Relaxed structures: Fm-3m Na2O(111) on Pnma SrGd2O4(001)

5 cells of Na2O(111) on 2 of SrGd2O4(001), with [1-21] along [010]; the film is strained by +4.2% and +3.2% in the plane and −2.3% along its normal. The learned potential PET-MAD placed the film on the substrate, for up to three pairs of terminations. DFT then relaxed up to 6 Å on each side of the interface, with the rest of the substrate held and the rest of the film rigid, and the same atoms of each slab alone.

The interface (32 Gd, 60 Na, 94 O and 16 Sr atoms), relaxed in r2SCAN+rVV10:
202
Lattice="-6.9009 0 0 -3.4505 -10.0542 0 0 0 56" pbc="T T F"
O -6.037 -4.756 7.405
O -2.586 -4.756 7.405
O -7.763 -7.879 8.034
O -4.312 -7.879 8.034
Sr -6.038 -2.558 8.164
Sr -2.587 -2.558 8.164
Gd -7.763 -5.678 8.33
Gd -4.312 -5.678 8.33
Gd -9.488 -9.071 8.53
Gd -6.038 -9.071 8.53
O -4.313 -0.697 8.626
O -0.863 -0.697 8.626
O -7.763 -3.575 9.648
O -4.313 -3.575 9.648
O -6.039 -6.241 10.014
O -2.589 -6.241 10.014
O -9.489 -9.345 10.665
O -6.038 -9.345 10.665
Gd -6.038 -4.276 11.096
Gd -2.588 -4.276 11.096
Gd -4.313 -0.832 11.051
Gd -0.862 -0.832 11.051
Sr -7.764 -7.463 11.431
Sr -4.314 -7.463 11.431
O -6.038 -2.099 11.858
O -2.588 -2.099 11.858
O -7.763 -4.92 12.296
O -4.313 -4.92 12.296
O -7.763 -9.947 13.093
O -4.313 -9.947 13.093
O -6.038 -7.181 13.539
O -2.588 -7.181 13.539
Sr -4.313 -2.513 13.9
Sr -0.863 -2.513 13.9
Gd -9.489 -9.307 14.342
Gd -6.038 -9.307 14.342
Gd -7.763 -5.859 14.364
Gd -4.313 -5.859 14.364
O -6.038 -4.299 14.739
O -2.588 -4.299 14.739
O -6.038 -1.311 15.474
O -2.588 -1.311 15.474
O -7.763 -8.743 15.906
O -4.313 -8.743 15.906
O -7.763 -5.755 16.641
O -4.313 -5.755 16.641
Gd -6.038 -4.195 17.016
Gd -2.588 -4.195 17.016
Gd -4.313 -0.748 17.038
Gd -0.863 -0.748 17.038
Sr -6.038 -7.541 17.48
Sr -2.588 -7.541 17.48
O -7.763 -2.873 17.841
O -4.313 -2.873 17.841
O -6.038 -0.107 18.287
O -2.588 -0.107 18.287
O -6.038 -5.135 19.084
O -2.588 -5.135 19.084
O -7.763 -7.9 19.529
O -4.313 -7.9 19.529
Sr -6.038 -2.514 19.89
Sr -2.588 -2.514 19.89
Gd -7.763 -5.775 20.332
Gd -4.313 -5.775 20.332
Gd -9.489 -9.222 20.354
Gd -6.038 -9.222 20.354
O -4.313 -0.728 20.729
O -0.863 -0.728 20.729
O -7.763 -3.716 21.464
O -4.313 -3.716 21.464
O -6.038 -6.338 21.896
O -2.588 -6.338 21.896
O -9.489 -9.326 22.631
O -6.038 -9.326 22.631
Gd -6.038 -4.28 23.028
Gd -2.588 -4.28 23.028
Gd -4.313 -0.832 23.006
Gd -0.863 -0.832 23.006
Sr -7.763 -7.54 23.47
Sr -4.313 -7.54 23.47
O -6.038 -2.154 23.831
O -2.588 -2.154 23.831
O -7.763 -4.92 24.277
O -4.313 -4.92 24.277
O -7.764 -9.856 24.987
O -4.306 -9.88 25.006
O -6.043 -7.134 25.471
O -2.588 -7.11 25.497
Sr -7.73 -2.546 25.86
Sr -4.332 -2.547 25.855
Gd -6.04 -9.28 26.228
Gd -9.48 -9.249 26.221
Gd -7.733 -5.882 26.383
Gd -4.349 -5.886 26.399
O -2.578 -4.318 26.696
O -6.059 -4.373 26.851
O -2.599 -1.296 27.29
O -6 -1.227 27.265
O -7.739 -8.62 27.769
O -4.338 -8.608 27.753
O -4.264 -5.773 28.796
Gd -2.569 -4.079 28.829
Gd -0.829 -0.724 28.81
O -7.825 -5.804 28.912
Gd -4.323 -0.754 28.865
Sr -2.62 -7.562 29.337
Gd -6.042 -4.24 29.331
O -7.758 -2.841 29.439
Sr -6.09 -7.724 29.456
O -4.279 -2.883 29.533
O -5.985 -10.048 29.999
O -9.491 -9.867 29.974
Na -4.337 -9.294 31.628
O -6.162 -4.435 31.627
Na -3.938 -3.906 31.635
Na -7.653 -6.117 31.676
Na -7.487 -2.346 31.675
Na -3.961 -0.273 31.821
O -6.468 -8.046 32.186
O -2.84 -6.228 32.386
Na -5.062 -6.298 32.706
O -2.894 -2.336 32.868
O -6.437 -0.481 32.929
Na -8.858 -8.376 33.119
Na -1.948 -4.313 33.423
Na -5.146 -2.22 33.449
Na -1.648 -0.68 33.659
Na -6.398 -8.153 34.598
Na -2.969 -6.434 34.818
Na -6.325 -4.439 35.028
Na -6.292 -0.305 35.124
Na -2.965 -2.405 35.154
O -8.647 -8.34 35.648
O -5.209 -6.365 35.64
O -1.723 -4.41 35.701
O -5.221 -2.455 35.757
O -1.752 -0.357 35.821
Na -4.143 -8.373 36.439
Na -7.543 -6.425 36.459
Na -4.038 -4.45 36.488
Na -7.479 -2.379 36.484
Na -3.968 -0.205 36.457
Na -8.649 -8.396 38.052
Na -5.198 -6.385 38.052
Na -1.748 -4.374 38.052
Na -5.198 -2.363 38.052
Na -1.748 -0.352 38.052
O -4.048 -8.396 38.81
O -7.498 -6.385 38.81
O -4.048 -4.374 38.81
O -7.498 -2.363 38.81
O -4.048 -0.352 38.81
Na -6.349 -8.395 39.566
Na -2.899 -6.384 39.566
Na -6.349 -4.373 39.566
Na -2.899 -2.362 39.566
Na -6.349 -0.351 39.566
Na -4.048 -8.396 41.131
Na -7.499 -6.385 41.131
Na -4.048 -4.374 41.131
Na -7.499 -2.363 41.131
Na -4.048 -0.352 41.131
O -6.348 -8.396 41.889
O -2.898 -6.385 41.889
O -6.348 -4.374 41.889
O -2.898 -2.363 41.889
O -6.348 -0.352 41.889
Na -8.649 -8.395 42.646
Na -5.199 -6.384 42.646
Na -1.749 -4.373 42.646
Na -5.199 -2.362 42.646
Na -1.749 -0.351 42.646
Na -6.349 -8.396 44.211
Na -2.898 -6.385 44.211
Na -6.349 -4.374 44.211
Na -2.898 -2.363 44.211
Na -6.349 -0.352 44.211
O -8.641 -8.397 44.968
O -5.191 -6.386 44.968
O -1.74 -4.375 44.968
O -5.191 -2.364 44.968
O -1.74 -0.353 44.968
Na -4.051 -8.399 45.715
Na -7.501 -6.388 45.715
Na -4.051 -4.377 45.715
Na -7.501 -2.366 45.715
Na -4.051 -0.355 45.715
Na -8.64 -8.396 47.285
Na -5.19 -6.385 47.285
Na -1.739 -4.374 47.285
Na -5.19 -2.363 47.285
Na -1.739 -0.352 47.285
O -4.044 -8.396 48.058
O -7.494 -6.386 48.058
O -4.044 -4.375 48.058
O -7.494 -2.364 48.058
O -4.044 -0.353 48.058
Na -6.341 -8.4 48.827
Na -2.89 -6.39 48.827
Na -6.341 -4.379 48.827
Na -2.89 -2.368 48.827
Na -6.341 -0.357 48.827

The strained slab of Fm-3m Na2O(111) alone (60 Na and 30 O atoms), relaxed in r2SCAN+rVV10:
90
Lattice="-6.9009 0 0 -3.4505 -10.0542 0 0 0 30.24" pbc="T T F"
Na -4.056 -8.457 6.637
Na -7.506 -6.448 6.635
Na -4.054 -4.435 6.635
Na -7.505 -2.425 6.635
Na -4.056 -0.414 6.634
O -6.35 -8.457 7.403
O -2.899 -6.446 7.404
O -6.349 -4.435 7.404
O -2.9 -2.425 7.403
O -6.35 -0.414 7.403
Na -8.65 -8.457 8.165
Na -5.199 -6.444 8.165
Na -1.748 -4.435 8.165
Na -5.2 -2.425 8.165
Na -1.751 -0.416 8.165
Na -6.345 -8.457 9.738
Na -2.896 -6.446 9.74
Na -6.346 -4.435 9.74
Na -2.897 -2.424 9.739
Na -6.344 -0.413 9.738
O -8.645 -8.457 10.5
O -5.194 -6.446 10.5
O -1.744 -4.435 10.5
O -5.194 -2.424 10.5
O -1.744 -0.413 10.5
Na -4.044 -8.457 11.254
Na -7.493 -6.446 11.254
Na -4.043 -4.435 11.254
Na -7.494 -2.423 11.253
Na -4.043 -0.412 11.254
Na -8.64 -8.457 12.828
Na -5.189 -6.446 12.828
Na -1.739 -4.435 12.828
Na -5.189 -2.424 12.828
Na -1.739 -0.413 12.828
O -4.039 -8.456 13.586
O -7.489 -6.445 13.586
O -4.039 -4.435 13.586
O -7.489 -2.424 13.586
O -4.039 -0.413 13.586
Na -6.34 -8.456 14.343
Na -2.889 -6.445 14.343
Na -6.34 -4.434 14.343
Na -2.889 -2.423 14.343
Na -6.34 -0.412 14.343
Na -4.039 -8.457 15.908
Na -7.489 -6.446 15.908
Na -4.039 -4.435 15.908
Na -7.489 -2.424 15.908
Na -4.039 -0.413 15.908
O -6.339 -8.456 16.666
O -2.889 -6.445 16.666
O -6.339 -4.435 16.666
O -2.889 -2.424 16.666
O -6.339 -0.413 16.666
Na -8.64 -8.456 17.422
Na -5.19 -6.445 17.422
Na -1.739 -4.434 17.422
Na -5.19 -2.423 17.422
Na -1.739 -0.412 17.422
Na -6.339 -8.457 18.988
Na -2.889 -6.446 18.988
Na -6.339 -4.435 18.988
Na -2.889 -2.424 18.988
Na -6.339 -0.413 18.988
O -8.632 -8.457 19.745
O -5.181 -6.447 19.745
O -1.731 -4.436 19.745
O -5.181 -2.425 19.745
O -1.731 -0.414 19.745
Na -4.042 -8.459 20.492
Na -7.492 -6.449 20.492
Na -4.042 -4.438 20.492
Na -7.492 -2.427 20.492
Na -4.042 -0.416 20.492
Na -8.631 -8.456 22.062
Na -5.18 -6.446 22.062
Na -1.73 -4.435 22.062
Na -5.18 -2.424 22.062
Na -1.73 -0.413 22.062
O -4.035 -8.457 22.834
O -7.485 -6.446 22.834
O -4.035 -4.435 22.834
O -7.485 -2.425 22.834
O -4.035 -0.414 22.834
Na -6.332 -8.461 23.603
Na -2.881 -6.45 23.603
Na -6.332 -4.44 23.603
Na -2.881 -2.429 23.603
Na -6.332 -0.418 23.603
